Relaxed point defects in Sr3Ba3Sc2Ir2O12 (R32)

Each is one defect in a periodic cell, named by the atoms that it adds and removes. Nearby atoms may have rearranged, and its site needn't be the most stable one. Unless it was free, the lattice is the bulk crystal's, which may come from another functional.

Ir in place of one Ba atom (Ba8Ir7O36Sc6Sr9, charge +1, atomic moments summing to 1.9 μB), relaxed in r2SCAN:
66
Lattice="4.9782 -8.6225 0 -4.9782 -8.6225 0 0 0 -11.2559" pbc="T T T"
O 0.597 -12.984 -10.858
O -1.569 -11.398 -10.851
O 0.889 -10.269 -10.768
Ir 0.003 -5.809 -10.31
O -0.687 -15.782 -9.832
O 4.011 -9.957 -9.808
O -3.448 -8.814 -9.821
Sc 0.002 -11.595 -9.443
Ba -3.127 -6.098 -9.375
Ba 1.329 -2.895 -9.38
Ba 1.835 -8.302 -9.321
O -0.653 -7.304 -8.958
O 1.615 -5.597 -8.957
O -0.917 -4.526 -8.974
Ir 4.956 -8.61 -8.459
O 0.994 -12.664 -7.907
O -1.449 -11.535 -7.921
Sr 3.297 -11.355 -7.656
Sr -1.359 -14.322 -7.492
Sc 0.028 -5.833 -7.464
O 1.028 -9.903 -7.371
Sr -1.72 -8.879 -7.395
O -4.014 -7.36 -7.132
O 0.663 -1.403 -7.128
O 3.417 -8.175 -7.012
Ir 0.052 -11.43 -6.493
O 1.593 -5.85 -6.061
O -0.682 -4.284 -6.077
O -1 -7.018 -6.038
Ir 2.239 -9.334 -5.811
Sc -4.899 -8.605 -5.654
Ba 1.835 -14.05 -5.62
Ba 1.812 -3.176 -5.643
O -0.683 -12.959 -5.257
O -0.98 -10.225 -5.184
O 1.579 -11.13 -5.129
Ir -0.012 -5.735 -4.712
O 3.366 -8.608 -4.269
O 0.69 -15.864 -4.162
O -4.147 -9.93 -4.161
Sr 3.019 -6.074 -3.864
Sr -1.62 -8.291 -3.838
Sc -0.073 -11.473 -3.699
Sr -1.283 -2.943 -3.742
O 0.9 -4.471 -3.355
O 0.618 -7.125 -3.335
O -1.563 -5.556 -3.349
Ir 4.922 -8.644 -2.833
O -0.971 -12.801 -2.32
O 1.573 -11.694 -2.333
O -0.701 -10.034 -2.272
Ba 1.782 -8.944 -1.97
Ba 1.269 -14.413 -1.901
Ba -3.168 -11.195 -1.878
Sc -0.014 -5.761 -1.868
O -3.474 -8.511 -1.479
O 3.996 -7.348 -1.475
O -0.73 -1.497 -1.477
Ir -0.018 -11.525 -0.941
O 0.918 -7.062 -0.428
O -1.567 -5.988 -0.408
O 0.605 -4.343 -0.39
Sr -1.35 -8.633 -0.006
Sc 4.905 -8.649 -0.012
Sr 3.101 -5.519 -0.045
Sr -1.835 -3.192 -0.045

Ir in place of one Sr atom (Ba9Ir7O36Sc6Sr8, charge +1), loosely relaxed in r2SCAN:
66
Lattice="4.9782 -8.6225 0 -4.9782 -8.6225 0 0 0 -11.2559" pbc="T T T"
Sr 3.159 -11.748 -11.246
Sc 4.911 -8.599 -11.234
Ir -2.193 -7.956 -11.09
O 0.714 -12.976 -10.853
O -1.527 -11.575 -10.857
O 1.076 -10.38 -10.855
Ir -0.015 -5.782 -10.366
O -0.704 -15.786 -9.776
O 4.036 -9.909 -9.793
O -3.317 -8.907 -9.745
Ba 1.719 -8.333 -9.454
Sc -0.004 -11.474 -9.435
O -0.927 -7.412 -9.415
Ba 1.316 -2.922 -9.391
Ba -3.221 -5.955 -9.203
O 1.528 -5.6 -8.961
O -0.983 -4.489 -8.954
Ir 0.002 -17.234 -8.445
O 0.912 -12.674 -7.885
O -1.557 -11.645 -7.899
O 0.595 -10.013 -7.906
Sr -1.786 -8.958 -7.567
Sr -1.358 -14.334 -7.498
Sr 3.126 -11.17 -7.508
Sc 0.016 -5.625 -7.462
O 3.447 -8.474 -7.133
O -4.1 -7.338 -7.068
O 0.66 -1.404 -7.099
Ir 0.001 -11.45 -6.551
O -0.9 -7.005 -6.219
O 1.627 -5.864 -6.078
O -0.622 -4.218 -6.068
Ba -3.092 -11.756 -5.589
Sc -4.941 -8.618 -5.602
Ba 1.323 -8.609 -5.629
Ba -3.121 -5.421 -5.586
O -0.637 -12.978 -5.226
O 1.649 -11.298 -5.217
O -0.927 -10.148 -5.177
Ir 0.021 -5.735 -4.734
O 0.65 -15.81 -4.13
O -4.034 -9.86 -4.121
O 3.467 -8.778 -4.103
Sc 0.043 -11.514 -3.781
Sr 3.181 -6.035 -3.758
Sr -1.751 -8.382 -3.662
Sr -1.297 -2.844 -3.729
O 0.67 -7.168 -3.39
O 0.95 -4.503 -3.359
O -1.514 -5.591 -3.332
Ir -4.956 -8.604 -2.767
O -0.596 -10.145 -2.385
O -0.918 -12.851 -2.331
O 1.665 -11.696 -2.318
Ba 1.304 -14.349 -1.883
Sc 0.079 -5.758 -1.933
Ba -3.042 -11.186 -1.818
Ba 1.738 -8.952 -1.822
O -3.249 -8.541 -1.484
O 4.058 -7.322 -1.408
O -0.654 -1.434 -1.42
Ir 0.053 -11.573 -0.961
O 1.083 -6.863 -0.44
O -1.511 -6.184 -0.386
O 0.55 -4.284 -0.412
Sr -1.775 -14.094 -0.004

Sr in place of one Sc atom (Ba24Ir16O96Sc15Sr25, charge -1), relaxed in r2SCAN:
176
Lattice="9.9564 5.7483 7.5039 -9.9564 5.7483 7.5039 0 -11.4966 7.5039" pbc="T T T"
Sr 0 0 0
Ir 0 0 2.895
Sr -1.829 -2.592 3.768
Sr 3.16 -0.288 3.767
Sr -1.33 2.88 3.768
O 0.641 -1.443 4.216
O -1.57 0.167 4.216
O 0.929 1.276 4.216
O -0.645 -4.268 5.203
O 4.019 1.574 5.203
O -3.373 2.693 5.203
Ba 1.849 -3.192 5.65
Ba 1.84 3.197 5.65
Ba -3.688 -0.006 5.65
Sc 0 0 5.657
O -3.373 -2.712 6.077
O 4.035 -1.566 6.077
O -0.661 4.277 6.077
Ir 0.007 -5.748 6.551
Ir -4.981 2.868 6.551
Ir 4.975 2.88 6.551
O 0.928 -1.261 7.127
O -1.556 -0.173 7.127
O 0.628 1.434 7.127
Sr -1.824 -8.338 7.504
Sr 3.143 -6.055 7.504
Sc -4.976 -2.878 7.504
Sr -1.32 -2.879 7.507
Sc 4.98 -2.872 7.504
Sr -6.814 0.306 7.504
Sr 3.154 0.296 7.507
Sr -1.833 2.583 7.507
Sr 8.133 2.589 7.503
Sr -6.308 5.748 7.504
Sc -0.003 5.748 7.504
Sr 3.673 5.748 7.504
O 0.639 -7.186 7.907
O -1.549 -5.587 7.91
O 0.927 -4.496 7.924
O -4.357 1.446 7.925
O 5.613 1.451 7.91
O -6.542 3.04 7.907
O 3.431 3.05 7.925
O -4.063 4.135 7.91
O 5.904 4.145 7.907
Ir 0 0 8.477
O 4.019 -4.178 8.936
O -3.36 -3.048 8.941
O -5.628 -1.392 8.936
O 4.32 -1.387 8.941
O -0.959 4.434 8.941
O 1.609 5.569 8.936
O -0.728 -9.874 9.175
O 8.916 4.306 9.175
O -8.187 5.568 9.174
Ba 1.836 -8.947 9.41
Ba -3.683 -5.755 9.38
Sc 0.004 -5.76 9.38
Ba 1.843 -2.559 9.387
Ba -3.137 -0.317 9.387
Ba 6.825 -0.313 9.379
Ba -8.666 2.884 9.41
Sc -4.99 2.877 9.38
Ba 1.295 2.875 9.387
Sc 4.987 2.883 9.38
Ba -3.141 6.067 9.379
Ba 6.831 6.063 9.409
O -3.397 -8.439 9.835
O 4.024 -7.303 9.814
O -0.657 -1.486 9.827
O -8.336 0.167 9.813
O 1.616 0.173 9.827
O -0.957 1.312 9.827
O 9.007 1.276 9.835
O 4.313 7.136 9.813
O -5.608 7.161 9.835
Ir -4.973 -2.872 10.297
Ir 4.974 -2.871 10.297
Ir 0 5.743 10.297
O 0.936 -6.996 10.862
O -1.551 -5.91 10.851
O 0.63 -4.321 10.851
O -4.057 1.615 10.851
O 5.893 1.611 10.851
O -6.526 2.688 10.861
O 3.428 2.706 10.851
O -4.341 4.298 10.851
O 5.591 4.308 10.862
Sc 4.975 -8.616 11.256
Sr 3.152 -5.458 11.256
Sr -1.83 -3.171 11.256
Sc -9.948 0 11.256
Sr -6.302 0 11.256
Sc 0 0 11.256
Sr 3.661 0 11.256
Sr -1.83 3.17 11.256
Sr 3.151 5.458 11.256
Sc 4.974 8.615 11.256
O 0.936 6.996 11.65
O -4.342 -4.298 11.661
O 5.592 -4.309 11.65
O -6.527 -2.689 11.65
O 3.428 -2.706 11.66
O -4.057 -1.615 11.66
O 5.894 -1.612 11.661
O 0.63 4.321 11.66
O -1.551 5.91 11.661
Ir 0 -5.743 12.215
Ir -4.973 2.872 12.215
Ir 4.974 2.871 12.215
O -5.609 -7.161 12.677
O 4.313 -7.136 12.698
O -0.957 -1.313 12.685
O 9.007 -1.277 12.676
O -8.336 -0.168 12.698
O 1.615 -0.174 12.685
O -0.658 1.485 12.685
O 4.024 7.302 12.698
O -3.397 8.438 12.677
Ba -3.142 -6.067 13.133
Ba 6.832 -6.063 13.102
Ba -8.666 -2.885 13.102
Sc -4.99 -2.877 13.131
Ba 1.295 -2.875 13.125
Sc 4.987 -2.883 13.131
Ba -3.137 0.316 13.125
Ba 6.826 0.312 13.132
Ba 1.843 2.559 13.125
Ba -3.683 5.754 13.132
Sc 0.004 5.76 13.131
Ba 1.836 8.947 13.101
O -8.187 -5.569 13.337
O 8.916 -4.307 13.337
O -0.728 9.874 13.337
O 1.609 -5.57 13.576
O -0.959 -4.434 13.571
O -5.627 1.392 13.575
O 4.32 1.386 13.57
O -3.36 3.047 13.571
O 4.02 4.177 13.576
Ir 0 0 14.035
O -4.063 -4.135 14.602
O 5.903 -4.146 14.604
O 3.431 -3.05 14.587
O -6.541 -3.04 14.605
O 5.613 -1.452 14.602
O -4.356 -1.446 14.587
O 0.927 4.496 14.587
O -1.549 5.587 14.601
O 0.639 7.185 14.605
Sr -1.833 -2.583 15.005
Sr 3.154 -0.297 15.004
Sr -1.32 2.879 15.005
O 0.628 -1.435 15.385
O -1.556 0.173 15.385
O 0.928 1.261 15.385
Ir -4.981 -2.868 15.96
Ir 4.974 -2.88 15.96
Ir 0.007 5.748 15.96
O -0.661 -4.278 16.434
O 4.035 1.565 16.435
O -3.374 2.711 16.434
Ba 1.84 -3.198 16.862
Ba -3.689 0.005 16.862
Sc 0 0 16.854
Ba 1.849 3.192 16.862
O -3.372 -2.693 17.309
O 4.019 -1.575 17.309
O -0.645 4.267 17.309
O 0.929 -1.277 18.296
O -1.569 -0.167 18.296
O 0.641 1.442 18.296
Sr -1.33 -2.88 18.744
Sr 3.16 0.288 18.744
Sr -1.829 2.592 18.744
Ir 0 -0.001 19.617
